Relaxed structures from a DFT study of these cases:
- RuO4 adsorbed on a full inhibitor layer of butanoic acid (bound by nPrCOOH → C4H7O2* + ½ H2; 6.1 per nm²) on bare Cu(111)
- the reaction [C4H6O2]H* + RuO4 → [C4H6O2]ORuO2(OH)* at a full inhibitor layer of butanoic acid (bound by nPrCOOH → C4H7O2* + ½ H2; 6.1 per nm²) on bare Cu(111)
- the reaction RuO4 → RuO4* (between the inhibitors) at a full inhibitor layer of butanoic acid (bound by nPrCOOH → C4H7O2* + ½ H2; 6.1 per nm²) on bare Cu(111)
- RuO4 adsorbed on a full inhibitor layer of butanoic acid (bound by nPrCOOH → C4H7O2* + ½ H2; 6.1 per nm²), less one molecule per cell, on bare Cu(111)
- the reaction RuO4 → RuO3* + O* at a full inhibitor layer of butanoic acid (bound by nPrCOOH → C4H7O2* + ½ H2; 6.1 per nm²), less one molecule per cell, on bare Cu(111)
- the reaction RuO4 → RuO4* (between the inhibitors) at a full inhibitor layer of butanoic acid (bound by nPrCOOH → C4H7O2* + ½ H2; 6.1 per nm²), less one molecule per cell, on bare Cu(111)

They can include metastable forms and reference structures, such as a clean host or a free molecule. Learned potentials proposed many of the starting structures, and made any amorphous part.

A slab (C36Cu108H63O22Ru), relaxed in r2SCAN+rVV10 with the first 54 atoms held:
230
Lattice="13.0813 0 0 -6.5407 11.3288 0 0 0 27.5" pbc="T T F"
Cu 2.907 0 6
Cu 7.267 0 6
Cu 11.628 0 6
Cu 0.727 1.259 6
Cu 5.087 1.259 6
Cu 9.448 1.259 6
Cu -1.454 2.518 6
Cu 2.907 2.518 6
Cu 7.267 2.518 6
Cu 0.727 3.776 6
Cu 5.087 3.776 6
Cu 9.448 3.776 6
Cu -1.454 5.035 6
Cu 2.907 5.035 6
Cu 7.267 5.035 6
Cu -3.634 6.294 6
Cu 0.727 6.294 6
Cu 5.087 6.294 6
Cu -1.454 7.553 6
Cu 2.907 7.553 6
Cu 7.267 7.553 6
Cu -3.634 8.811 6
Cu 0.727 8.811 6
Cu 5.087 8.811 6
Cu -5.814 10.07 6
Cu -1.453 10.07 6
Cu 2.907 10.07 6
Cu 1.454 0 8.055
Cu 5.814 0 8.055
Cu 10.174 0 8.055
Cu -0.727 1.259 8.055
Cu 3.634 1.259 8.055
Cu 7.994 1.259 8.055
Cu 1.454 2.518 8.055
Cu 5.814 2.518 8.055
Cu 10.174 2.518 8.055
Cu -0.727 3.776 8.055
Cu 3.634 3.776 8.055
Cu 7.994 3.776 8.055
Cu -2.907 5.035 8.055
Cu 1.454 5.035 8.055
Cu 5.814 5.035 8.055
Cu -0.727 6.294 8.055
Cu 3.634 6.294 8.055
Cu 7.994 6.294 8.055
Cu -2.907 7.553 8.055
Cu 1.454 7.553 8.055
Cu 5.814 7.553 8.055
Cu -5.087 8.811 8.055
Cu -0.727 8.811 8.055
Cu 3.634 8.811 8.055
Cu -2.907 10.07 8.055
Cu 1.454 10.07 8.055
Cu 5.814 10.07 8.055
Cu 4.354 7.567 10.041
Cu 6.526 1.235 10.126
Cu 2.165 1.257 10.123
Cu -0.018 2.505 10.135
Cu 4.35 2.489 10.102
Cu 8.706 2.496 10.126
Cu 10.898 3.738 10.114
Cu 2.169 3.751 10.141
Cu 6.529 3.766 10.095
Cu -0.009 5.016 10.114
Cu 4.323 5.001 10.067
Cu 8.71 5 10.097
Cu -2.174 6.287 10.077
Cu 2.18 6.271 10.104
Cu 6.567 6.279 10.069
Cu 0.009 7.543 10.125
Cu 8.706 7.518 10.091
Cu -2.203 8.786 10.067
Cu 2.157 8.824 10.113
Cu 6.554 8.819 10.118
Cu -4.376 10.074 10.118
Cu 0.016 10.061 10.134
Cu 4.349 10.079 10.115
Cu -2.181 11.29 10.079
Cu 2.17 11.324 10.137
Cu 10.889 1.251 10.177
Cu 6.53 11.311 10.17
Cu 5.096 6.26 11.934
Cu 2.89 7.579 12.037
Cu 5.052 1.195 12.116
Cu 7.216 2.509 12.125
Cu 5.069 3.723 12.099
Cu 9.416 3.7 12.127
Cu -1.422 5.045 12.098
Cu 0.715 6.285 12.149
Cu 9.452 6.27 12.07
Cu -1.465 7.519 12.114
Cu -3.675 8.761 12.065
Cu 5.093 8.855 12.09
Cu -1.472 10.009 12.065
Cu -3.633 11.291 12.112
Cu 0.745 1.286 12.154
Cu 9.411 1.264 12.198
Cu -1.439 2.531 12.234
Cu 2.903 2.537 12.193
Cu 0.71 3.786 12.175
Cu 2.863 5.025 12.212
Cu 7.302 5.007 12.168
Cu 7.263 7.486 12.164
Cu 0.732 8.765 12.238
Cu 2.882 10.074 12.158
Cu 0.683 11.296 12.202
Cu 5.074 11.32 12.192
Cu -5.775 10.095 12.257
O 4.517 5.052 13.446
O 5.674 7.578 13.42
O 10.152 4.975 13.544
O -1.713 8.928 13.726
O 4.026 0.479 13.775
O -4.368 7.898 13.785
O 6.401 2.85 13.916
O 1.543 4.973 13.948
O 3.006 7.448 13.885
O 0.696 1.396 14.08
O 9.035 1.503 14.103
O 3.011 10.041 14.107
O 5.077 10.887 14.102
O 7.199 0.204 14.163
O 3.207 2.502 14.237
O -1.218 2.553 14.227
O 7.196 4.916 14.205
O 0.428 8.577 14.238
O -5.366 9.841 14.249
Ru 4.419 6.587 14.549
C 3.526 1.354 14.591
C 6.609 3.89 14.627
C -4.917 8.73 14.602
C -0.754 8.756 14.577
C 8.087 0.907 14.704
C -0.29 1.858 14.724
C -2.443 5.42 14.69
O -1.453 6.136 14.712
C 4.095 10.319 14.669
C 1.896 5.082 15.173
O 2.991 5.534 15.593
H 8.846 5.295 15.746
H 2.276 0.351 15.857
H 9.869 3.896 15.902
H 4.969 4.204 15.857
C 9.882 4.992 15.912
C 3.259 0.827 15.971
C 5.994 3.839 16.002
H -0.017 5.062 16.025
H 7.028 7.721 15.989
C 8 8.238 16.008
C -1.183 8.821 16.011
H 0.852 3.561 16.145
O 5.117 6.925 16.059
H -2.203 8.433 16.057
H 2.815 8.358 16.137
C 4.271 9.935 16.118
H 3.956 0.011 16.16
H 12.74 0.386 16.167
C 8.078 1.11 16.201
C -0.319 1.478 16.188
H 8.746 7.463 16.191
H 5.178 9.324 16.168
H -1.256 9.89 16.235
H 5.885 2.788 16.261
C 0.961 4.639 16.261
H 8.148 2.191 16.369
H 5.979 0.814 16.496
H 10.687 1.856 16.458
H 9.022 0.706 16.58
H 0.646 1.729 16.632
C 3.092 9.218 16.747
H 2.228 9.883 16.716
H 4.496 10.846 16.673
H 6.973 5.588 16.766
H -0.288 7.058 16.774
H 0.753 8.453 16.842
H 2.587 2.653 16.877
H -5.769 10.083 16.853
H 0.422 10.756 16.881
C 6.918 0.513 16.967
C 11.615 2.042 17.002
C -0.273 8.123 17.001
C 3.243 1.817 17.121
H -1.367 3.128 17.059
C 6.672 4.603 17.123
C -5.079 9.278 17.114
H -1.558 5.314 17.238
C -2.62 5.556 17.199
H -2.659 6.647 17.158
H -4.087 9.732 17.191
H 4.235 2.253 17.252
H 7.583 4.074 17.411
H 2.504 4.691 17.746
C 1.459 4.997 17.659
H 1.471 6.085 17.766
H 4.874 5.343 18.053
H 4.189 8.059 18.203
C 3.378 8.789 18.178
C 5.757 4.762 18.329
H 11.456 0.373 18.4
H 1.807 0.745 18.359
C 6.947 0.919 18.434
C 2.818 1.155 18.426
C 11.549 1.462 18.411
H 6.621 8.204 18.391
C -0.694 8.369 18.444
C 7.613 8.66 18.45
H 6.938 2.007 18.542
H 9.746 3.982 18.516
C 9.793 5.074 18.477
H 8.775 5.452 18.571
H -1.738 8.087 18.611
H 2.499 8.325 18.634
H 3.486 0.325 18.677
H 0.704 3.269 18.715
H 5.421 3.794 18.712
H 8.319 7.876 18.74
H -0.595 9.424 18.711
C 0.664 4.357 18.787
H -0.388 4.649 18.783
H 3.665 9.639 18.806
H 7.853 0.547 18.921
H 6.089 0.525 18.981
H -0.634 1.698 18.983
H 10.695 1.858 18.965
H 6.263 5.283 19.146
H -0.082 7.791 19.141
H 7.599 9.406 19.247
H 2.842 1.864 19.255
H -2.729 5.412 19.353
H 1.08 4.637 19.758

A slab (C36Cu108H63O22Ru), relaxed in r2SCAN+rVV10 with the first 54 atoms held:
230
Lattice="13.0813 0 0 -6.5407 11.3288 0 0 0 27.5" pbc="T T F"
Cu 2.907 0 6
Cu 7.267 0 6
Cu 11.628 0 6
Cu 0.727 1.259 6
Cu 5.087 1.259 6
Cu 9.448 1.259 6
Cu -1.454 2.518 6
Cu 2.907 2.518 6
Cu 7.267 2.518 6
Cu 0.727 3.776 6
Cu 5.087 3.776 6
Cu 9.448 3.776 6
Cu -1.454 5.035 6
Cu 2.907 5.035 6
Cu 7.267 5.035 6
Cu -3.634 6.294 6
Cu 0.727 6.294 6
Cu 5.087 6.294 6
Cu -1.454 7.553 6
Cu 2.907 7.553 6
Cu 7.267 7.553 6
Cu -3.634 8.811 6
Cu 0.727 8.811 6
Cu 5.087 8.811 6
Cu -5.814 10.07 6
Cu -1.453 10.07 6
Cu 2.907 10.07 6
Cu 1.454 0 8.055
Cu 5.814 0 8.055
Cu 10.174 0 8.055
Cu -0.727 1.259 8.055
Cu 3.634 1.259 8.055
Cu 7.994 1.259 8.055
Cu 1.454 2.518 8.055
Cu 5.814 2.518 8.055
Cu 10.174 2.518 8.055
Cu -0.727 3.776 8.055
Cu 3.634 3.776 8.055
Cu 7.994 3.776 8.055
Cu -2.907 5.035 8.055
Cu 1.454 5.035 8.055
Cu 5.814 5.035 8.055
Cu -0.727 6.294 8.055
Cu 3.634 6.294 8.055
Cu 7.994 6.294 8.055
Cu -2.907 7.553 8.055
Cu 1.454 7.553 8.055
Cu 5.814 7.553 8.055
Cu -5.087 8.811 8.055
Cu -0.727 8.811 8.055
Cu 3.634 8.811 8.055
Cu -2.907 10.07 8.055
Cu 1.454 10.07 8.055
Cu 5.814 10.07 8.055
Cu 2.176 1.25 10.105
Cu 6.525 1.229 10.109
Cu 10.864 1.234 10.081
Cu 0.003 2.516 10.066
Cu 4.341 2.506 10.142
Cu 8.722 2.519 10.093
Cu 6.515 3.772 10.097
Cu 10.9 3.758 10.081
Cu -0.006 5.033 10.141
Cu 4.334 4.989 10.125
Cu 8.708 5.028 10.126
Cu -2.19 6.284 10.106
Cu 2.178 6.29 10.15
Cu 6.551 6.272 10.116
Cu 0.003 7.529 10.096
Cu 4.344 7.514 10.079
Cu 8.705 7.544 10.144
Cu -2.208 8.794 10.078
Cu 2.194 8.789 10.117
Cu 6.545 8.791 10.092
Cu 4.336 10.049 10.083
Cu -4.386 10.064 10.137
Cu 0.011 10.071 10.108
Cu -2.184 11.293 10.082
Cu 6.528 11.294 10.084
Cu 2.166 3.76 10.157
Cu 2.161 11.308 10.154
Cu 7.255 2.494 12.045
Cu 11.612 2.463 12.027
Cu 5.083 8.774 12.033
Cu 0.724 1.205 12.051
Cu 5.097 1.213 12.11
Cu 9.461 3.757 12.127
Cu -1.481 5.01 12.13
Cu 5.076 6.249 12.066
Cu -1.452 7.524 12.086
Cu -3.667 8.836 12.148
Cu 0.783 8.809 12.076
Cu -1.414 10.013 12.071
Cu -3.634 11.311 12.113
Cu 5.032 11.267 12.068
Cu 9.413 1.272 12.154
Cu 2.84 2.499 12.218
Cu 5.08 3.726 12.208
Cu 0.674 3.772 12.16
Cu 2.904 5.02 12.174
Cu 7.263 4.988 12.164
Cu -3.647 6.331 12.152
Cu 0.709 6.312 12.195
Cu 7.204 7.522 12.172
Cu 2.94 7.556 12.212
Cu 2.903 10.067 12.197
Cu 7.206 10.063 12.2
Cu 0.709 11.32 12.272
O -0.618 1.533 13.652
O 4.142 0.431 13.767
O -1.181 8.73 13.757
O 10.576 4.254 13.87
O 9.135 1.576 14.067
O 0.354 3.482 14.126
O 7.349 4.597 14.092
O 2.738 5.108 14.092
O -3.392 6.288 14.121
O 6.993 7.681 14.108
O 3.55 7.834 14.104
O -3.36 9.038 14.113
O 2.788 2.138 14.24
O 5.337 3.611 14.179
O 0.831 6.294 14.158
O 7.049 9.924 14.189
O 3.307 10.061 14.155
O 7.29 0.311 14.285
C -0.075 2.37 14.477
C -2.201 8.842 14.533
C 3.6 1.264 14.596
C -2.984 5.202 14.59
C 6.373 4.088 14.716
C 1.783 5.657 14.701
C 7.164 8.779 14.714
C 3.624 8.958 14.681
C 8.26 0.963 14.755
H 11.322 0.726 15.848
H 0.678 1.019 15.848
C 0.035 1.901 15.886
C 4.096 1.161 16.006
H 5.049 1.698 15.95
H -0.005 7.86 15.981
C -1.969 8.703 16.006
H -0.028 9.592 15.997
C 10.071 5.012 16.077
C 4.139 8.971 16.097
H 4.374 0.124 16.201
C 8.506 1.026 16.249
C 6.493 4.071 16.221
C 1.764 5.503 16.2
H 7.415 5.988 16.171
H 8.409 7.981 16.182
H 4.79 8.104 16.215
C 7.554 8.663 16.168
H 4.739 9.874 16.241
H 11.078 2.384 16.343
H 9.647 4.026 16.29
H -0.99 4.323 16.348
H -2.456 7.766 16.3
H -4.403 10.466 16.303
H 9.31 0.3 16.409
C 11.752 1.532 16.449
H 1.221 4.57 16.386
H 3.698 4.62 16.354
H -1.149 6.052 16.357
C -0.514 8.715 16.432
H 8.963 1.996 16.457
H 0.528 2.658 16.49
H 7.377 3.476 16.469
H 9.407 5.764 16.505
H -2.541 9.486 16.512
H 1.161 6.299 16.642
H 3.687 6.341 16.594
H 5.62 3.587 16.66
C -1.624 5.133 16.708
H 5.748 6.031 16.667
H 6.756 8.14 16.7
C 3.141 5.428 16.833
C 6.68 5.474 16.789
H -6.068 10.618 16.788
H 2.939 2.753 16.851
C -5.199 9.964 16.86
H 2.411 8.028 16.956
H 2.368 9.767 17.041
H 0.369 11.125 16.999
H 6.594 1.505 17.094
C 3.234 1.736 17.117
C 3.031 8.906 17.146
C 7.374 0.756 17.221
H 2.311 1.161 17.2
C 11.812 1.115 17.908
C -0.403 8.703 17.95
H 12.305 0.142 18.028
C -1.716 5.124 18.226
H 10.797 1.031 18.317
C 3.055 5.234 18.338
C 7.1 5.452 18.25
H 0.633 8.724 18.289
C -4.819 9.763 18.32
H 8.057 4.937 18.377
H -0.871 7.81 18.372
H -3.951 9.103 18.418
H -0.908 9.57 18.387
C 3.953 1.709 18.46
H 4.825 2.368 18.468
O -0.534 2.093 18.632
H -2.136 4.185 18.594
H 2.571 4.286 18.585
H -2.354 5.936 18.584
C 3.616 8.845 18.55
H 4.303 0.699 18.694
C 7.863 0.79 18.663
H -0.734 5.247 18.688
H 7.212 6.463 18.65
H 4.264 7.971 18.663
H 8.613 0.017 18.85
H 4.041 5.222 18.806
H 2.476 6.033 18.81
H 4.218 9.731 18.767
H -4.584 10.705 18.817
H 8.32 1.755 18.906
H 6.368 4.93 18.871
H 7.441 9.306 18.878
H 3.292 2.023 19.271
H 2.837 8.779 19.312
H 7.045 0.63 19.366
H 0.673 3.618 19.498
O 0.617 3.364 20.434
Ru -0.489 1.841 20.495
O 0.398 0.441 20.818
O 11.059 2.183 21.108

A slab (C32Cu108H56O20Ru), relaxed in r2SCAN+rVV10 with the first 54 atoms held:
217
Lattice="13.0813 0 0 -6.5407 11.3288 0 0 0 27.5" pbc="T T F"
Cu 2.907 0 6
Cu 7.267 0 6
Cu 11.628 0 6
Cu 0.727 1.259 6
Cu 5.087 1.259 6
Cu 9.448 1.259 6
Cu -1.454 2.518 6
Cu 2.907 2.518 6
Cu 7.267 2.518 6
Cu 0.727 3.776 6
Cu 5.087 3.776 6
Cu 9.448 3.776 6
Cu -1.454 5.035 6
Cu 2.907 5.035 6
Cu 7.267 5.035 6
Cu -3.634 6.294 6
Cu 0.727 6.294 6
Cu 5.087 6.294 6
Cu -1.454 7.553 6
Cu 2.907 7.553 6
Cu 7.267 7.553 6
Cu -3.634 8.811 6
Cu 0.727 8.811 6
Cu 5.087 8.811 6
Cu -5.814 10.07 6
Cu -1.453 10.07 6
Cu 2.907 10.07 6
Cu 1.454 0 8.055
Cu 5.814 0 8.055
Cu 10.174 0 8.055
Cu -0.727 1.259 8.055
Cu 3.634 1.259 8.055
Cu 7.994 1.259 8.055
Cu 1.454 2.518 8.055
Cu 5.814 2.518 8.055
Cu 10.174 2.518 8.055
Cu -0.727 3.776 8.055
Cu 3.634 3.776 8.055
Cu 7.994 3.776 8.055
Cu -2.907 5.035 8.055
Cu 1.454 5.035 8.055
Cu 5.814 5.035 8.055
Cu -0.727 6.294 8.055
Cu 3.634 6.294 8.055
Cu 7.994 6.294 8.055
Cu -2.907 7.553 8.055
Cu 1.454 7.553 8.055
Cu 5.814 7.553 8.055
Cu -5.087 8.811 8.055
Cu -0.727 8.811 8.055
Cu 3.634 8.811 8.055
Cu -2.907 10.07 8.055
Cu 1.454 10.07 8.055
Cu 5.814 10.07 8.055
Cu 2.179 1.243 10.083
Cu 6.516 1.23 10.115
Cu 10.86 1.238 10.099
Cu -0.013 2.509 10.064
Cu 4.344 2.498 10.135
Cu 8.714 2.512 10.09
Cu 2.183 3.77 10.103
Cu 6.52 3.774 10.112
Cu 10.884 3.761 10.067
Cu -0.025 5.039 10.088
Cu 4.334 4.997 10.126
Cu -2.203 6.282 10.12
Cu 2.18 6.292 10.149
Cu 6.537 6.266 10.109
Cu 0.001 7.529 10.098
Cu 4.346 7.537 10.12
Cu -2.207 8.791 10.071
Cu 2.196 8.792 10.114
Cu 6.543 8.801 10.099
Cu 4.361 10.039 10.113
Cu -4.374 10.058 10.133
Cu 0.016 10.062 10.089
Cu -2.178 11.298 10.086
Cu 2.174 11.306 10.138
Cu 6.536 11.303 10.085
Cu 8.69 5.031 10.155
Cu 8.714 7.533 10.156
Cu 0.674 3.753 12.049
Cu -1.424 10.019 12.045
Cu 11.624 0.016 12.096
Cu 0.693 1.273 12.079
Cu 2.816 2.518 12.142
Cu 7.262 2.49 12.058
Cu 11.65 2.467 12.08
Cu 9.437 3.747 12.104
Cu -1.477 4.992 12.107
Cu 5.055 6.237 12.073
Cu -1.465 7.521 12.09
Cu 7.243 7.512 12.123
Cu 0.779 8.783 12.075
Cu 5.126 8.796 12.131
Cu -3.62 11.319 12.1
Cu 5.075 1.211 12.162
Cu 9.451 1.272 12.168
Cu 5.075 3.716 12.176
Cu 2.889 5.011 12.19
Cu 7.241 5.004 12.245
Cu -3.647 6.315 12.238
Cu 0.68 6.26 12.152
Cu 2.905 7.54 12.234
Cu -3.678 8.822 12.164
Cu 2.945 10.061 12.163
Cu -5.837 10.158 12.174
Cu 0.718 11.297 12.178
O -1.165 8.775 13.715
O 10.685 4.145 13.761
O 6.155 8.076 13.822
O 4.01 0.541 13.852
O 8.99 1.6 14.048
O 7.311 0.111 14.142
O 2.491 2.164 14.088
O 5.298 3.451 14.109
O 2.651 4.998 14.129
O 0.564 5.826 14.054
O -3.349 8.976 14.129
O 3.421 10.008 14.075
O 7.058 4.838 14.232
O -3.351 6.1 14.25
O 2.957 7.821 14.204
O 7.141 10.05 14.183
C -2.167 8.91 14.521
C 3.246 1.293 14.57
C 10.147 4.972 14.596
C 6.824 8.905 14.566
C 8.181 0.852 14.68
C 1.58 5.366 14.673
C 3.365 8.907 14.703
C 6.187 4.085 14.751
H 8.145 7.766 15.668
C 7.26 8.377 15.897
H 0.252 8.594 15.927
C 9.989 4.498 16.013
H -0.756 7.179 15.996
C -1.849 9.013 15.976
C 3.316 1.098 16.052
H 10.457 3.518 16.103
H 8.909 4.368 16.143
C 3.873 8.888 16.122
H 3.537 0.049 16.242
C 8.292 0.861 16.179
C 6.214 3.869 16.246
C 1.433 5.227 16.162
H 6.506 7.674 16.246
H 4.551 8.033 16.185
H -1.641 10.072 16.164
H 0.774 4.365 16.334
H 4.442 9.804 16.297
H 9.148 0.216 16.411
O 11.581 0.852 16.374
H 4.21 1.649 16.369
C -0.646 8.186 16.4
H 6.181 0.957 16.498
H 8.612 1.855 16.497
H 7.049 3.19 16.452
H 5.303 3.34 16.526
H 0.867 6.091 16.515
H -2.744 8.756 16.546
H 1.251 0.939 16.581
H 1.86 2.573 16.616
H 3.251 4.183 16.616
H -4.671 10.033 16.609
H 0.31 10.687 16.638
H 3.381 5.921 16.699
H 7.301 5.629 16.846
H -2.889 6.485 16.785
C 7.035 0.402 16.897
C 2.116 1.545 16.865
C 2.724 5.082 16.945
H 5.559 5.815 16.865
H -1.473 5.465 17.026
H 2.22 7.814 16.967
C 7.572 9.422 16.951
C 6.369 5.119 17.101
C -2.565 5.477 17.06
H 6.723 10.103 17.059
C 2.797 8.713 17.191
H 2.095 9.549 17.158
C -0.515 8.16 17.915
Ru 11.698 1.429 17.976
O -0.545 2.917 18.002
H 0.298 7.511 18.244
H -4.348 8.091 18.224
C 2.421 1.407 18.349
C 7.881 8.774 18.293
H -0.321 9.159 18.313
C 7.116 0.573 18.406
C 2.436 5.039 18.44
H -1.434 7.795 18.378
C 10.049 5.145 18.468
H 2.661 0.371 18.605
O 10.126 1.668 18.593
H 3.283 2.024 18.623
C 6.334 4.759 18.58
H 8.971 5.284 18.563
H 4.094 7.749 18.634
H 7.025 8.193 18.646
C 3.423 8.612 18.574
H 7.304 1.614 18.676
H 10.279 4.112 18.733
H 1.752 4.221 18.68
H 7.155 4.087 18.839
H 5.404 4.247 18.833
H 1.963 5.967 18.77
H 4.01 9.504 18.81
H 1.393 11.315 18.83
H 6.186 0.263 18.887
O 12.521 0.274 18.921
H 1.578 1.714 18.968
H 3.344 4.91 19.03
H -4.98 9.523 19.054
H 6.415 5.645 19.213
H -2.548 5.792 19.202
H 2.663 8.497 19.349

A slab (C32Cu108H56O20Ru), relaxed in r2SCAN+rVV10 with the first 54 atoms held:
217
Lattice="13.0813 0 0 -6.5407 11.3288 0 0 0 27.5" pbc="T T F"
Cu 2.907 0 6
Cu 7.267 0 6
Cu 11.628 0 6
Cu 0.727 1.259 6
Cu 5.087 1.259 6
Cu 9.448 1.259 6
Cu -1.454 2.518 6
Cu 2.907 2.518 6
Cu 7.267 2.518 6
Cu 0.727 3.776 6
Cu 5.087 3.776 6
Cu 9.448 3.776 6
Cu -1.454 5.035 6
Cu 2.907 5.035 6
Cu 7.267 5.035 6
Cu -3.634 6.294 6
Cu 0.727 6.294 6
Cu 5.087 6.294 6
Cu -1.454 7.553 6
Cu 2.907 7.553 6
Cu 7.267 7.553 6
Cu -3.634 8.811 6
Cu 0.727 8.811 6
Cu 5.087 8.811 6
Cu -5.814 10.07 6
Cu -1.453 10.07 6
Cu 2.907 10.07 6
Cu 1.454 0 8.055
Cu 5.814 0 8.055
Cu 10.174 0 8.055
Cu -0.727 1.259 8.055
Cu 3.634 1.259 8.055
Cu 7.994 1.259 8.055
Cu 1.454 2.518 8.055
Cu 5.814 2.518 8.055
Cu 10.174 2.518 8.055
Cu -0.727 3.776 8.055
Cu 3.634 3.776 8.055
Cu 7.994 3.776 8.055
Cu -2.907 5.035 8.055
Cu 1.454 5.035 8.055
Cu 5.814 5.035 8.055
Cu -0.727 6.294 8.055
Cu 3.634 6.294 8.055
Cu 7.994 6.294 8.055
Cu -2.907 7.553 8.055
Cu 1.454 7.553 8.055
Cu 5.814 7.553 8.055
Cu -5.087 8.811 8.055
Cu -0.727 8.811 8.055
Cu 3.634 8.811 8.055
Cu -2.907 10.07 8.055
Cu 1.454 10.07 8.055
Cu 5.814 10.07 8.055
Cu 2.179 1.24 10.087
Cu 6.519 1.242 10.131
Cu 10.865 1.24 10.097
Cu 0.002 2.53 10.094
Cu 4.344 2.495 10.135
Cu 8.706 2.516 10.094
Cu 2.175 3.774 10.122
Cu 6.536 3.755 10.134
Cu 10.887 3.756 10.056
Cu -0.02 5.027 10.081
Cu 4.345 4.99 10.122
Cu 8.697 5.035 10.138
Cu -2.204 6.293 10.113
Cu 2.19 6.287 10.144
Cu 6.538 6.265 10.094
Cu -0.003 7.524 10.096
Cu 4.345 7.538 10.116
Cu -2.212 8.792 10.076
Cu 2.195 8.795 10.108
Cu 6.54 8.805 10.099
Cu 4.356 10.041 10.115
Cu -4.38 10.065 10.14
Cu 0.002 10.059 10.089
Cu -2.181 11.295 10.097
Cu 2.164 11.303 10.131
Cu 6.536 11.308 10.088
Cu 8.71 7.533 10.151
Cu 11.615 0.02 12.101
Cu 0.693 1.274 12.086
Cu 9.461 1.26 12.142
Cu 2.821 2.516 12.126
Cu 7.284 2.473 12.139
Cu 11.639 2.465 12.086
Cu 0.667 3.775 12.136
Cu 9.448 3.768 12.084
Cu -1.497 5.009 12.058
Cu 5.067 6.245 12.058
Cu 0.688 6.272 12.126
Cu -1.454 7.526 12.114
Cu 7.237 7.521 12.112
Cu -3.693 8.82 12.149
Cu 0.77 8.763 12.065
Cu 5.106 8.798 12.126
Cu -1.438 9.995 12.071
Cu -3.627 11.319 12.13
Cu 5.067 1.192 12.16
Cu 5.099 3.692 12.174
Cu 2.948 5.014 12.196
Cu 7.258 5.018 12.197
Cu -3.647 6.324 12.243
Cu 2.893 7.539 12.231
Cu 2.928 10.071 12.164
Cu -5.855 10.156 12.185
Cu 0.689 11.249 12.167
O 10.633 4.095 13.722
O 8.424 1.919 13.847
O 0.56 5.061 13.808
O 6.072 8.038 13.816
O -1.241 8.724 13.807
O 3.977 0.57 13.905
O 2.483 2.224 14.068
O 5.347 3.549 14.122
O -3.442 8.967 14.1
O 3.331 10.038 14.089
O 7.204 0.071 14.157
O 2.762 5.037 14.193
O 7.064 4.995 14.165
O 2.872 7.846 14.199
O 7.053 10.011 14.19
O -3.264 6.101 14.259
C -2.278 8.892 14.55
C 7.891 1.02 14.601
C 3.277 1.403 14.588
C -2.79 4.995 14.588
C 1.591 5.078 14.601
C 6.735 8.864 14.565
C 6.119 4.363 14.714
C 3.278 8.931 14.705
H 8.041 7.705 15.661
C 7.174 8.337 15.899
C -2.593 4.6 16.021
C -2.084 9.032 16.026
C 8.116 1.141 16.079
C 3.436 1.418 16.075
H -1.664 4.029 16.077
C 1.255 5.162 16.059
H 5.223 5.581 16.126
C 3.779 8.899 16.126
H 0.009 9.48 16.085
O 11.445 0.922 16.208
H 9.693 3.872 16.228
C 5.818 4.658 16.159
H 0.641 6.063 16.178
H -0.355 7.786 16.224
H 4.385 7.994 16.218
H 8.658 2.063 16.283
H 4.056 2.298 16.281
H 0.579 4.33 16.287
H 6.408 7.658 16.279
H 4.418 9.772 16.286
H -2.405 10.048 16.275
H 8.784 0.32 16.361
H 4.021 0.555 16.386
H 6.17 1.898 16.532
H 5.147 3.89 16.544
H -2.817 8.38 16.507
C -0.686 8.776 16.549
H -4.696 9.974 16.525
H 6.283 0.159 16.584
H 1.45 0.738 16.552
H 1.644 2.468 16.62
H 7.657 5.621 16.672
H 3.091 6.013 16.755
H -3.508 6.347 16.842
C 6.808 1.075 16.863
C 2.138 1.528 16.863
H 3.016 4.272 16.878
H -1.759 6.373 16.867
C 7.536 9.407 16.911
C 2.429 5.182 17.017
C -2.626 5.73 17.032
H 2.016 8.011 16.976
H 6.71 10.117 17
H 7.6 3.925 17.109
C 7.008 4.846 17.081
H 2.075 9.753 17.14
C 2.686 8.848 17.19
Ru 11.608 1.428 17.83
O -0.466 2.807 17.916
C -0.665 8.882 18.067
H -4.412 8.102 18.236
C 7.85 8.827 18.281
C 7.004 1.141 18.369
C 2.421 1.44 18.355
O 10.069 1.832 18.444
H -0.981 9.877 18.394
C -2.633 5.23 18.47
C 6.55 5.204 18.488
C 1.964 5.292 18.462
H 5.933 6.107 18.477
H -1.35 8.159 18.517
H 0.327 8.7 18.479
H 2.917 0.497 18.603
H 9.618 4.543 18.643
H 1.39 6.211 18.621
C 3.296 8.707 18.578
O 12.296 0.164 18.744
H 7.624 0.315 18.724
H 7.504 2.064 18.667
H 3.079 2.254 18.675
H 1.319 4.451 18.726
H -1.712 4.693 18.703
H 3.863 7.774 18.656
H 6.98 8.312 18.695
H 3.981 9.531 18.792
H 6.043 1.091 18.886
H 1.504 1.499 18.942
H 5.947 4.4 18.919
H -4.953 9.613 18.985
H 2.808 5.306 19.154
H 7.393 5.386 19.155
H -2.729 6.06 19.174
H 2.532 8.694 19.357
